Relaxed structures from a DFT study of Rh on Mo's site in free-standing monolayer 2H-MoSe2

They can include metastable forms and reference structures, such as a clean host or a free molecule. Learned potentials proposed many of the starting structures, and made any amorphous part.

A slab (Mo35RhSe72, charge -2, net moment 1 μB), relaxed in rev-vdW-DF2:
108
Lattice="19.8217 0 0 -9.9108 17.1661 0 0 0 19" pbc="T T F"
Se 8.095 16.14 7.624
Se 13.193 1.909 7.831
Se 16.508 1.956 7.815
Se 11.554 4.772 7.848
Se 14.864 4.786 7.848
Se 9.907 7.631 7.849
Se 13.214 7.636 7.846
Se 1.645 10.483 7.848
Se 4.943 10.482 7.835
Se 8.257 10.491 7.833
Se 11.572 10.497 7.849
Se -0.005 13.344 7.85
Se 3.282 13.339 7.82
Se 6.579 13.329 7.781
Se 9.954 13.365 7.831
Se 1.634 16.205 7.834
Se 4.908 16.208 7.778
Se 6.581 1.898 7.896
Se 9.892 1.904 7.858
Se 4.934 4.746 7.894
Se -1.644 4.799 7.854
Se 1.64 4.758 7.894
Se 8.243 4.762 7.867
Se -3.3 7.638 7.851
Se 0.001 7.628 7.872
Se 3.296 7.622 7.866
Se 6.596 7.621 7.857
Se -4.942 10.49 7.853
Se -1.647 10.488 7.854
Se -6.559 13.344 7.867
Se -3.289 13.345 7.873
Se -4.937 16.199 7.899
Se -1.652 16.205 7.868
Se -0.056 1.845 8.036
Se 3.262 1.873 7.977
Se -8.253 16.188 8.004
Mo 16.465 0.024 9.404
Mo 8.237 14.294 9.405
Mo 8.253 2.856 9.542
Mo 11.552 2.861 9.515
Mo 14.841 2.862 9.5
Mo -3.3 5.744 9.527
Mo 6.598 5.724 9.541
Mo 9.906 5.726 9.523
Mo 13.208 5.731 9.516
Mo -4.954 8.585 9.522
Mo -1.654 8.592 9.532
Mo 1.651 8.592 9.535
Mo 4.95 8.59 9.525
Mo 8.253 8.588 9.515
Mo 11.562 8.588 9.517
Mo -6.586 11.435 9.53
Mo -3.289 11.433 9.534
Mo 0.004 11.441 9.525
Mo 3.299 11.444 9.509
Mo 6.591 11.443 9.496
Mo 9.904 11.448 9.504
Mo -1.635 14.294 9.539
Mo 1.65 14.3 9.51
Mo 4.943 14.303 9.462
Mo 0.005 17.157 9.527
Mo 3.282 17.154 9.496
Mo 1.611 2.939 9.629
Mo 4.952 2.857 9.586
Mo 18.067 2.95 9.558
Mo -0.004 5.738 9.56
Mo 3.295 5.738 9.558
Mo -8.201 14.213 9.569
Mo -4.917 14.286 9.567
Mo -6.524 17.081 9.639
Mo -3.276 17.149 9.563
Rh 0.598 0.287 9.809
Se 8.446 16.345 10.88
Se 6.62 13.389 11.129
Se 4.983 16.214 11.131
Se 6.622 1.901 11.232
Se 9.919 1.903 11.198
Se 13.204 1.897 11.175
Se 16.475 1.869 11.165
Se -1.682 4.819 11.245
Se 4.954 4.783 11.229
Se 8.261 4.774 11.203
Se 11.562 4.769 11.187
Se 14.856 4.764 11.181
Se -3.311 7.64 11.201
Se 6.607 7.645 11.196
Se 9.907 7.639 11.187
Se 13.209 7.633 11.19
Se -0.005 7.655 11.212
Se 3.307 7.657 11.213
Se -4.945 10.476 11.202
Se -1.64 10.489 11.206
Se 1.661 10.504 11.198
Se 4.957 10.51 11.185
Se 8.249 10.505 11.175
Se 11.549 10.498 11.185
Se -6.559 13.296 11.244
Se -3.265 13.324 11.221
Se 0.023 13.344 11.199
Se 3.32 13.36 11.167
Se 9.86 13.376 11.16
Se -1.613 16.197 11.218
Se 1.668 16.202 11.188
Se 3.304 1.905 11.262
Se -0.055 2.066 11.331
Se 1.652 4.84 11.268
Se -4.858 16.168 11.278
Se -8.08 16.073 11.376
